Relaxed structures from a DFT study of Ga on Si's site at the intrinsic stacking fault on (111) in SiC (F-43m)

They can include metastable forms, forms that only their symmetry keeps from distorting, and reference structures, such as a clean host or a free molecule. Many lattices were held, and may come from another functional. Learned potentials proposed many of the starting structures, and made any amorphous part.

A periodic cell with the fault and a point defect at one site (132 C, 1 Ga and 131 Si atoms, charge -1), relaxed in r2SCAN:
264
Lattice="9.2362 -5.3325 0 0 10.6651 0 0 0 27.6685" pbc="T T T"
C 4.618 -2.667 1.874
C 7.697 -2.667 1.875
C 0.001 0 1.872
C 3.079 0 1.874
C 6.156 0 1.873
C 1.54 2.666 1.874
C 4.618 2.666 1.874
C 7.697 2.666 1.875
C 0 5.332 1.874
C 3.079 5.331 1.873
C 6.158 5.332 1.875
C 1.539 7.998 1.874
Si 6.158 -3.555 2.508
Si 1.54 -0.889 2.507
Si 4.618 -0.889 2.507
Si 7.695 -0.888 2.505
Si 0.001 1.777 2.507
Si 3.079 1.777 2.508
Si 6.157 1.777 2.507
Si 1.54 4.443 2.507
Si 4.618 4.443 2.507
Si 7.699 4.445 2.505
Si 0 7.11 2.508
Si 3.079 7.108 2.505
C 6.158 -3.556 4.389
C 1.541 -0.889 4.387
C 4.617 -0.889 4.387
C 7.693 -0.887 4.383
C 0.001 1.778 4.387
C 3.079 1.777 4.388
C 6.157 1.778 4.387
C 1.539 4.442 4.386
C 4.619 4.443 4.387
C 7.701 4.446 4.383
C 0 7.11 4.389
C 3.079 7.105 4.383
Si 7.699 -4.443 5.022
Si 6.155 -1.777 5.021
Si 9.231 -1.775 5.016
Si 1.541 0.889 5.026
Si 4.617 0.889 5.026
Si 7.695 0.89 5.022
Si 3.079 3.554 5.026
Si 6.163 3.558 5.016
Si 1.539 6.219 5.022
Si 4.618 6.219 5.022
Si 0.002 8.889 5.022
Si 3.079 8.881 5.016
C 7.7 -4.441 6.902
C 6.154 -1.777 6.902
C 9.225 -1.772 6.886
C 1.542 0.89 6.903
C 4.617 0.89 6.903
C 7.694 0.891 6.902
C 3.079 3.552 6.903
C 6.169 3.561 6.886
C 1.539 6.217 6.902
C 4.619 6.217 6.902
C 0.004 8.888 6.902
C 3.079 8.875 6.886
Si 7.695 -2.662 7.534
Si 0.006 0.003 7.537
Si 3.079 -0.016 7.539
Si 6.152 0.003 7.537
Si 9.232 0 7.534
Si 1.526 2.674 7.539
Si 4.632 2.674 7.539
Si 7.699 2.67 7.534
Si 3.079 5.326 7.537
Si 6.163 5.332 7.534
Si 1.542 7.994 7.534
Si 4.616 7.994 7.534
C 7.68 -2.662 9.419
C 3.079 -0.104 9.381
C 0.005 0.003 9.42
C 6.153 0.002 9.42
C 9.224 0.013 9.419
C 1.449 2.718 9.381
C 4.708 2.718 9.381
C 7.714 2.671 9.419
C 3.079 5.327 9.42
C 6.17 5.345 9.419
C 1.535 7.981 9.419
C 4.622 7.981 9.419
Si 6.157 -3.555 10.042
Si 9.232 -3.541 10.035
Si 4.608 -0.9 10.035
Si 7.69 -0.885 10.042
Ga 3.078 1.777 10.043
Si 6.161 1.792 10.035
Si 1.525 4.44 10.035
Si 4.633 4.439 10.035
Si 7.704 4.448 10.042
Si 0 7.11 10.041
Si 3.079 7.102 10.042
Si 1.55 9.765 10.035
C 6.158 -3.555 11.934
C 1.54 -0.888 11.933
C 4.618 -0.888 11.933
C 7.696 -0.889 11.934
C 0.001 1.777 11.933
C 6.157 1.777 11.933
C 1.54 4.442 11.933
C 4.618 4.442 11.933
C 7.698 4.444 11.934
C 0 7.11 11.934
C 3.079 7.109 11.934
C 3.079 1.777 12.046
Si 7.7 -4.442 12.559
Si 3.079 -1.775 12.559
Si 6.154 -1.776 12.559
Si 1.547 0.893 12.574
Si 4.61 0.893 12.573
Si 7.694 0.89 12.558
Si 3.079 3.545 12.573
Si 0.003 3.553 12.559
Si 6.155 3.553 12.559
Si 1.54 6.217 12.558
Si 4.618 6.217 12.558
Si 0.003 8.889 12.559
C 3.079 -1.777 14.46
C 6.158 -1.779 14.458
C 1.529 0.882 14.475
C 4.628 0.883 14.475
C 7.698 0.888 14.458
C 0.001 3.554 14.46
C 3.079 3.566 14.475
C 6.157 3.554 14.46
C 1.539 6.222 14.458
C 4.619 6.222 14.458
C 7.696 6.221 14.458
C -0.001 8.886 14.458
Si 6.157 -3.555 15.082
Si 9.235 -3.557 15.088
Si 4.62 -0.89 15.088
Si 7.698 -0.889 15.082
Si 3.079 1.777 15.079
Si 6.159 1.776 15.088
Si 1.54 4.446 15.087
Si 4.618 4.446 15.087
Si 7.696 4.443 15.082
Si 0 7.11 15.082
Si 3.079 7.111 15.082
Si 1.537 9.775 15.088
C 6.158 -3.556 16.98
C 9.234 -3.554 16.985
C 4.618 -0.892 16.984
C 7.696 -0.889 16.981
C 3.079 1.777 16.981
C 6.16 1.779 16.984
C 1.537 4.445 16.984
C 4.621 4.445 16.984
C 7.698 4.444 16.981
C 0 7.11 16.98
C 3.079 7.109 16.98
C 1.54 9.773 16.985
Si 7.697 -4.444 17.603
Si 6.157 -1.778 17.602
Si 9.235 -1.777 17.604
Si 1.54 0.889 17.601
Si 4.618 0.889 17.601
Si 7.697 0.889 17.602
Si 3.079 3.555 17.601
Si 6.159 3.556 17.604
Si 1.539 6.221 17.602
Si 4.619 6.221 17.602
Si 0 8.887 17.603
Si 3.079 8.886 17.604
C 7.697 -4.444 19.493
C 3.079 -1.778 19.493
C 6.158 -1.778 19.493
C 1.54 0.888 19.492
C 4.619 0.888 19.492
C 7.698 0.888 19.493
C 0 3.555 19.493
C 3.079 3.555 19.492
C 6.158 3.555 19.494
C 1.539 6.222 19.493
C 4.618 6.222 19.493
C 0 8.887 19.493
Si 4.618 -2.667 20.117
Si 7.697 -2.667 20.118
Si 0 0 20.117
Si 3.079 0 20.117
Si 6.158 -0.001 20.117
Si 1.54 2.666 20.117
Si 4.618 2.666 20.117
Si 7.697 2.666 20.118
Si 0 5.332 20.117
Si 3.079 5.332 20.117
Si 6.157 5.332 20.118
Si 1.539 7.999 20.118
C 4.618 -2.667 22.006
C 7.697 -2.667 22.006
C 0 0 22.006
C 3.079 0 22.005
C 6.158 0 22.005
C 1.54 2.666 22.005
C 4.618 2.666 22.006
C 7.697 2.666 22.006
C 0 5.332 22.006
C 3.079 5.332 22.006
C 6.158 5.332 22.006
C 1.539 7.999 22.006
Si 6.158 -3.555 22.632
Si 1.54 -0.889 22.632
Si 4.618 -0.889 22.632
Si 7.697 -0.889 22.632
Si 0 1.777 22.632
Si 3.079 1.777 22.631
Si 6.158 1.777 22.632
Si 1.539 4.444 22.632
Si 4.618 4.444 22.632
Si 7.697 4.443 22.632
Si 0 7.11 22.632
Si 3.079 7.11 22.632
C 6.158 -3.556 24.518
C 1.539 -0.889 24.518
C 4.618 -0.889 24.518
C 7.697 -0.889 24.518
C 0 1.777 24.518
C 3.079 1.777 24.518
C 6.158 1.777 24.518
C 1.54 4.444 24.518
C 4.618 4.444 24.518
C 7.697 4.443 24.519
C 0 7.11 24.518
C 3.079 7.11 24.518
Si 7.697 -4.444 25.147
Si 3.079 -1.778 25.146
Si 6.158 -1.778 25.146
Si 1.54 0.889 25.146
Si 4.618 0.889 25.146
Si 7.697 0.888 25.147
Si 0 3.555 25.146
Si 3.079 3.555 25.146
Si 6.158 3.555 25.147
Si 1.539 6.221 25.146
Si 4.618 6.221 25.147
Si 0 8.887 25.147
C 7.697 -4.444 27.03
C 3.079 -1.777 27.03
C 6.158 -1.778 27.03
C 1.54 0.889 27.03
C 4.618 0.889 27.03
C 7.697 0.888 27.03
C 0 3.554 27.031
C 3.079 3.555 27.03
C 6.158 3.555 27.031
C 1.539 6.221 27.03
C 4.618 6.221 27.03
C 0 8.887 27.031
Si 4.618 -2.667 27.661
Si 7.697 -2.667 27.661
Si 0.001 0 27.66
Si 3.079 0 27.661
Si 6.157 0 27.66
Si 1.54 2.666 27.661
Si 4.618 2.666 27.661
Si 7.697 2.666 27.661
Si 0 5.332 27.661
Si 3.079 5.332 27.66
Si 6.158 5.332 27.661
Si 1.539 7.999 27.661

A periodic cell with the fault and a point defect at one site (132 C, 1 Ga and 131 Si atoms, charge -1), relaxed in r2SCAN:
264
Lattice="9.2362 -5.3325 0 0 10.6651 0 0 0 27.6685" pbc="T T T"
C 3.079 -0.104 1.839
C 1.449 2.718 1.839
C 4.708 2.718 1.839
C 7.68 -2.662 1.877
C 0.005 0.003 1.877
C 6.153 0.003 1.877
C 9.224 0.013 1.877
C 7.714 2.671 1.877
C 3.079 5.327 1.877
C 6.17 5.345 1.877
C 1.535 7.982 1.877
C 4.623 7.982 1.877
Si 6.158 -3.555 2.5
Si 9.233 -3.541 2.493
Si 4.608 -0.899 2.493
Si 7.69 -0.885 2.5
Ga 3.079 1.778 2.503
Si 6.161 1.792 2.493
Si 1.525 4.44 2.493
Si 4.633 4.44 2.493
Si 7.704 4.448 2.5
Si 0 7.11 2.5
Si 3.079 7.102 2.5
Si 1.55 9.766 2.493
C 6.158 -3.555 4.393
C 1.54 -0.888 4.391
C 4.618 -0.888 4.391
C 7.696 -0.889 4.392
C 0.001 1.777 4.391
C 6.157 1.777 4.391
C 1.54 4.443 4.391
C 4.617 4.443 4.391
C 7.698 4.444 4.392
C 0 7.11 4.393
C 3.079 7.109 4.392
C 3.079 1.777 4.505
Si 7.7 -4.442 5.012
Si 3.079 -1.775 5.011
Si 6.155 -1.775 5.012
Si 1.548 0.894 5.028
Si 4.61 0.894 5.028
Si 7.694 0.89 5.012
Si 3.079 3.545 5.028
Si 0.003 3.554 5.011
Si 6.155 3.554 5.011
Si 1.54 6.218 5.013
Si 4.618 6.218 5.012
Si 0.003 8.89 5.013
C 3.079 -1.777 6.907
C 6.159 -1.778 6.908
C 1.53 0.883 6.925
C 4.628 0.883 6.925
C 7.698 0.888 6.908
C 0.001 3.555 6.907
C 3.079 3.567 6.925
C 6.157 3.555 6.907
C 9.235 3.555 6.908
C 1.54 6.222 6.908
C 4.618 6.222 6.908
C 7.696 6.22 6.908
Si 4.618 -2.665 7.528
Si 7.698 -2.667 7.528
Si 3.079 0.001 7.532
Si 6.16 -0.002 7.536
Si 1.541 2.665 7.532
Si 4.617 2.665 7.532
Si 7.696 2.665 7.528
Si 0.001 5.332 7.528
Si 3.079 5.336 7.536
Si 6.157 5.332 7.528
Si 9.234 5.331 7.536
Si 1.539 8 7.528
C 4.619 -2.666 9.422
C 7.698 -2.667 9.422
C 3.079 -0.001 9.426
C 6.162 -0.002 9.428
C 1.539 2.666 9.426
C 4.619 2.666 9.426
C 7.696 2.666 9.422
C 0.001 5.332 9.422
C 3.079 5.337 9.428
C 6.157 5.332 9.422
C 9.232 5.33 9.428
C 1.539 7.999 9.422
Si 6.158 -3.555 10.043
Si 1.539 -0.889 10.046
Si 4.619 -0.889 10.046
Si 7.699 -0.89 10.046
Si 0 1.776 10.046
Si 3.079 1.777 10.046
Si 6.158 1.776 10.046
Si 1.54 4.444 10.046
Si 4.618 4.444 10.046
Si 7.695 4.442 10.046
Si 0 7.11 10.043
Si 3.079 7.112 10.046
C 6.158 -3.556 11.934
C 1.539 -0.89 11.936
C 4.619 -0.889 11.936
C 7.699 -0.89 11.936
C 0 1.777 11.936
C 3.079 1.777 11.936
C 6.158 1.777 11.936
C 1.54 4.444 11.936
C 4.618 4.444 11.936
C 7.695 4.442 11.936
C 0 7.11 11.934
C 3.079 7.111 11.936
Si 7.697 -4.445 12.564
Si 3.079 -1.777 12.565
Si 6.158 -1.778 12.564
Si 1.539 0.888 12.564
Si 4.619 0.888 12.564
Si 7.697 0.888 12.564
Si 0.001 3.554 12.565
Si 3.079 3.555 12.564
Si 6.157 3.554 12.565
Si 1.54 6.221 12.564
Si 4.618 6.221 12.564
Si 0 8.887 12.564
C 7.697 -4.444 14.457
C 3.079 -1.778 14.458
C 6.158 -1.778 14.457
C 1.54 0.888 14.457
C 4.619 0.888 14.457
C 7.697 0.888 14.457
C 0.001 3.554 14.458
C 3.079 3.555 14.457
C 6.157 3.554 14.458
C 1.54 6.221 14.457
C 4.618 6.221 14.457
C 0 8.887 14.457
Si 6.158 -3.556 15.087
Si 1.539 -0.889 15.087
Si 4.618 -0.89 15.087
Si 7.697 -0.89 15.087
Si 0 1.777 15.087
Si 3.079 1.777 15.087
Si 6.158 1.777 15.087
Si 1.54 4.443 15.087
Si 4.618 4.443 15.087
Si 7.697 4.443 15.087
Si 0 7.109 15.087
Si 3.079 7.11 15.087
C 6.158 -3.556 16.978
C 1.539 -0.889 16.978
C 4.618 -0.889 16.978
C 7.697 -0.889 16.978
C 0 1.777 16.978
C 3.079 1.777 16.977
C 6.158 1.777 16.978
C 1.54 4.443 16.978
C 4.618 4.443 16.978
C 7.697 4.443 16.978
C 0 7.11 16.978
C 3.079 7.11 16.978
Si 7.697 -4.444 17.605
Si 3.079 -1.778 17.605
Si 6.158 -1.778 17.605
Si 1.54 0.888 17.605
Si 4.618 0.888 17.605
Si 7.697 0.888 17.605
Si 0 3.554 17.605
Si 3.079 3.554 17.605
Si 6.158 3.554 17.605
Si 1.539 6.221 17.605
Si 4.618 6.221 17.605
Si 0 8.887 17.605
C 7.697 -4.444 19.488
C 3.079 -1.778 19.489
C 6.158 -1.778 19.488
C 1.54 0.888 19.488
C 4.618 0.888 19.488
C 7.697 0.888 19.488
C 0 3.554 19.489
C 3.079 3.554 19.488
C 6.158 3.555 19.489
C 1.54 6.221 19.488
C 4.618 6.221 19.488
C 0 8.887 19.488
Si 4.618 -2.667 20.12
Si 7.697 -2.667 20.12
Si 0.001 0 20.119
Si 3.079 0 20.12
Si 6.157 0 20.119
Si 1.54 2.666 20.119
Si 4.618 2.666 20.119
Si 7.697 2.666 20.12
Si 0 5.332 20.12
Si 3.079 5.332 20.119
Si 6.158 5.332 20.12
Si 1.539 7.998 20.12
C 4.618 -2.667 22.001
C 7.697 -2.667 22.001
C 0.001 0 21.999
C 3.079 0 22.001
C 6.157 0 21.999
C 1.54 2.666 22.001
C 4.618 2.666 22.001
C 7.697 2.666 22.001
C 0 5.332 22.001
C 3.079 5.331 21.999
C 6.158 5.332 22.001
C 1.539 7.998 22.001
Si 6.158 -3.555 22.634
Si 1.54 -0.889 22.634
Si 4.618 -0.889 22.634
Si 7.695 -0.888 22.632
Si 0.001 1.777 22.634
Si 3.079 1.777 22.635
Si 6.157 1.777 22.634
Si 1.54 4.443 22.634
Si 4.618 4.443 22.634
Si 7.699 4.445 22.632
Si 0 7.11 22.635
Si 3.079 7.108 22.632
C 6.158 -3.555 24.515
C 1.541 -0.889 24.513
C 4.617 -0.889 24.513
C 7.693 -0.886 24.51
C 0.001 1.778 24.513
C 3.079 1.777 24.515
C 6.157 1.778 24.513
C 1.539 4.443 24.513
C 4.619 4.443 24.513
C 7.701 4.446 24.51
C 0 7.11 24.515
C 3.079 7.105 24.51
Si 7.699 -4.443 25.148
Si 6.156 -1.776 25.148
Si 9.231 -1.775 25.143
Si 7.695 0.89 25.148
Si 6.163 3.558 25.143
Si 1.54 6.219 25.148
Si 4.618 6.219 25.148
Si 0.002 8.889 25.148
Si 3.079 8.881 25.143
Si 1.541 0.889 25.153
Si 4.617 0.889 25.153
Si 3.079 3.554 25.152
C 7.7 -4.441 27.028
C 6.154 -1.776 27.028
C 9.225 -1.771 27.012
C 1.542 0.89 27.03
C 4.617 0.89 27.03
C 7.694 0.892 27.029
C 3.079 3.553 27.03
C 6.169 3.561 27.013
C 1.539 6.217 27.028
C 4.619 6.217 27.029
C 0.004 8.889 27.029
C 3.079 8.875 27.012
Si 7.695 -2.662 27.661
Si 0.006 0.003 27.663
Si 3.079 -0.016 27.665
Si 6.152 0.003 27.663
Si 9.232 0 27.661
Si 1.526 2.674 27.665
Si 4.632 2.674 27.666
Si 7.7 2.671 27.661
Si 3.079 5.326 27.663
Si 6.163 5.332 27.661
Si 1.542 7.994 27.661
Si 4.616 7.994 27.661

A periodic cell with the fault and a point defect at one site (132 C, 1 Ga and 131 Si atoms, charge -1), relaxed in r2SCAN:
264
Lattice="9.2362 -5.3325 0 0 10.6651 0 0 0 27.6685" pbc="T T T"
C 4.618 -2.666 1.878
C 7.698 -2.667 1.878
C 3.078 0 1.878
C 6.158 0 1.879
C 1.539 2.665 1.878
C 4.619 2.666 1.878
C 7.698 2.667 1.878
C 0.001 5.332 1.878
C 3.08 5.332 1.88
C 6.159 5.332 1.878
C 1.54 8 1.877
C 0.001 0 1.992
Si 6.161 -3.557 2.497
Si 1.531 -0.884 2.514
Si 4.615 -0.888 2.499
Si 7.698 -0.892 2.499
Si 0.001 1.768 2.514
Si 3.077 1.776 2.497
Si 6.161 1.78 2.499
Si 1.539 4.44 2.499
Si 4.622 4.445 2.499
Si 7.706 4.449 2.514
Si 0.001 7.113 2.497
Si 3.077 7.112 2.499
C 6.159 -3.556 4.393
C 1.55 -0.895 4.411
C 4.619 -0.89 4.394
C 7.698 -0.887 4.394
C 0.001 1.789 4.411
C 3.079 1.777 4.393
C 6.157 1.777 4.394
C 1.539 4.445 4.394
C 4.618 4.443 4.394
C 7.687 4.438 4.411
C 0.001 7.111 4.393
C 3.081 7.11 4.394
Si 7.699 -4.445 5.019
Si 3.082 -1.779 5.022
Si 6.159 -1.778 5.014
Si 1.539 0.888 5.019
Si 4.618 0.888 5.014
Si 7.697 0.89 5.014
Si 0 3.558 5.022
Si 3.078 3.555 5.014
Si 6.155 3.553 5.022
Si 1.54 6.222 5.014
Si 4.62 6.22 5.014
Si 0 8.889 5.019
C 7.697 -4.443 6.912
C 3.083 -1.78 6.914
C 6.159 -1.778 6.908
C 1.541 0.889 6.912
C 4.618 0.888 6.908
C 7.697 0.89 6.908
C 0.001 3.559 6.914
C 3.078 3.555 6.908
C 6.154 3.553 6.914
C 1.54 6.222 6.908
C 4.619 6.221 6.908
C 0 8.887 6.912
Si 4.621 -2.668 7.532
Si 7.698 -2.666 7.532
Si 0.001 0 7.532
Si 3.08 -0.001 7.532
Si 6.158 0 7.53
Si 1.539 2.667 7.532
Si 4.617 2.665 7.533
Si 7.696 2.667 7.532
Si 0 5.335 7.533
Si 3.079 5.332 7.53
Si 6.158 5.332 7.532
Si 1.541 7.999 7.532
C 4.62 -2.667 9.423
C 7.698 -2.666 9.423
C 0.001 0 9.423
C 3.08 -0.001 9.423
C 6.158 0 9.421
C 1.54 2.666 9.423
C 4.617 2.665 9.423
C 7.697 2.666 9.423
C 0.001 5.335 9.423
C 3.079 5.333 9.421
C 6.157 5.332 9.423
C 1.54 7.998 9.423
Si 6.159 -3.555 10.047
Si 1.54 -0.889 10.046
Si 4.619 -0.889 10.045
Si 7.698 -0.888 10.045
Si 0.001 1.778 10.046
Si 3.079 1.777 10.047
Si 6.157 1.777 10.045
Si 1.54 4.444 10.045
Si 4.618 4.443 10.045
Si 7.697 4.444 10.046
Si 0 7.111 10.047
Si 3.08 7.11 10.045
C 6.158 -3.555 11.934
C 1.54 -0.889 11.934
C 4.619 -0.889 11.933
C 7.697 -0.888 11.934
C 0.001 1.778 11.934
C 3.079 1.777 11.934
C 6.158 1.778 11.933
C 1.54 4.444 11.933
C 4.618 4.444 11.933
C 7.697 4.444 11.934
C 0 7.111 11.934
C 3.079 7.11 11.933
Si 7.698 -4.444 12.565
Si 3.08 -1.778 12.564
Si 6.158 -1.777 12.564
Si 1.54 0.889 12.565
Si 4.619 0.889 12.565
Si 7.697 0.889 12.565
Si 0.001 3.555 12.564
Si 3.079 3.555 12.565
Si 6.158 3.555 12.564
Si 1.54 6.222 12.565
Si 4.619 6.221 12.565
Si 0 8.888 12.565
C 7.697 -4.443 14.455
C 3.079 -1.777 14.455
C 6.158 -1.777 14.455
C 1.54 0.889 14.455
C 4.619 0.889 14.455
C 7.697 0.889 14.455
C 0 3.555 14.455
C 3.079 3.555 14.455
C 6.158 3.555 14.455
C 1.54 6.222 14.455
C 4.619 6.221 14.455
C 0 8.888 14.455
Si 6.158 -3.555 15.087
Si 1.54 -0.889 15.087
Si 4.619 -0.889 15.087
Si 7.697 -0.888 15.087
Si 0 1.778 15.087
Si 3.079 1.778 15.087
Si 6.158 1.778 15.087
Si 1.54 4.444 15.087
Si 4.618 4.444 15.087
Si 7.697 4.444 15.087
Si 0 7.11 15.087
Si 3.079 7.11 15.087
C 6.158 -3.555 16.976
C 1.54 -0.888 16.975
C 4.619 -0.888 16.976
C 7.697 -0.889 16.976
C 0 1.778 16.975
C 3.079 1.778 16.976
C 6.158 1.778 16.976
C 1.54 4.444 16.976
C 4.618 4.444 16.976
C 7.697 4.444 16.976
C 0 7.111 16.976
C 3.079 7.11 16.976
Si 7.698 -4.444 17.606
Si 3.079 -1.777 17.605
Si 6.158 -1.777 17.606
Si 1.54 0.889 17.606
Si 4.619 0.889 17.606
Si 7.697 0.889 17.606
Si 0 3.555 17.605
Si 3.079 3.555 17.606
Si 6.158 3.556 17.605
Si 1.54 6.222 17.606
Si 4.619 6.222 17.606
Si 0 8.888 17.606
C 7.698 -4.444 19.487
C 3.078 -1.777 19.485
C 6.158 -1.777 19.487
C 1.54 0.889 19.487
C 4.619 0.889 19.487
C 7.697 0.889 19.487
C 0.001 3.554 19.485
C 3.079 3.556 19.487
C 6.159 3.556 19.485
C 1.54 6.221 19.487
C 4.618 6.222 19.487
C 0 8.888 19.487
Si 4.617 -2.665 20.118
Si 7.698 -2.666 20.12
Si 0.001 0 20.122
Si 3.079 0 20.12
Si 6.158 0 20.121
Si 1.54 2.666 20.12
Si 4.62 2.668 20.118
Si 7.697 2.667 20.12
Si 0 5.331 20.118
Si 3.079 5.333 20.121
Si 6.158 5.333 20.12
Si 1.54 8 20.12
C 4.614 -2.664 21.996
C 7.697 -2.667 21.999
C 0.001 0 22.001
C 3.079 0.001 21.999
C 6.158 0 22.002
C 1.54 2.665 21.999
C 4.623 2.669 21.996
C 7.698 2.667 21.999
C 0.001 5.328 21.996
C 3.079 5.333 22.002
C 6.159 5.334 21.999
C 1.539 7.999 21.999
Si 6.153 -3.552 22.629
Si 1.539 -0.888 22.639
Si 4.617 -0.887 22.634
Si 7.697 -0.891 22.634
Si 0.001 1.776 22.639
Si 3.084 1.781 22.629
Si 6.16 1.779 22.635
Si 1.54 4.441 22.634
Si 4.621 4.445 22.634
Si 7.699 4.445 22.639
Si 0 7.104 22.629
Si 3.077 7.112 22.635
C 6.147 -3.549 24.499
C 1.538 -0.888 24.516
C 4.616 -0.886 24.515
C 7.697 -0.893 24.515
C 0.001 1.775 24.516
C 3.09 1.784 24.499
C 6.162 1.779 24.515
C 1.541 4.44 24.515
C 4.622 4.447 24.515
C 7.699 4.445 24.516
C 0.001 7.098 24.499
C 3.075 7.111 24.515
Si 3.074 -1.774 25.15
Si 6.153 -1.777 25.147
Si 4.621 0.893 25.147
Si 7.7 0.885 25.147
Si 0.001 3.549 25.15
Si 3.084 3.555 25.147
Si 6.164 3.558 25.15
Si 1.538 6.217 25.147
Si 4.616 6.226 25.147
Si 7.684 -4.436 25.152
Si 1.553 0.897 25.152
Si 0.001 8.872 25.152
C 7.607 -4.391 26.994
C 3.074 -1.775 27.032
C 6.146 -1.765 27.031
C 1.63 0.941 26.994
C 4.636 0.894 27.031
C 7.693 0.872 27.032
C 0.001 3.549 27.032
C 3.092 3.568 27.031
C 6.163 3.558 27.032
C 1.545 6.204 27.031
C 4.601 6.226 27.031
C 0.001 8.784 26.994
Si 7.683 -2.67 27.648
Si 3.083 0.014 27.648
Si 1.554 2.662 27.648
Si 7.708 2.656 27.648
Si 6.154 5.347 27.648
Si 1.529 7.988 27.648
Si 4.612 -2.663 27.654
Ga 0 0 27.658
Si 6.158 0 27.655
Si 4.625 2.67 27.654
Si 0.001 5.325 27.654
Si 3.079 5.333 27.655
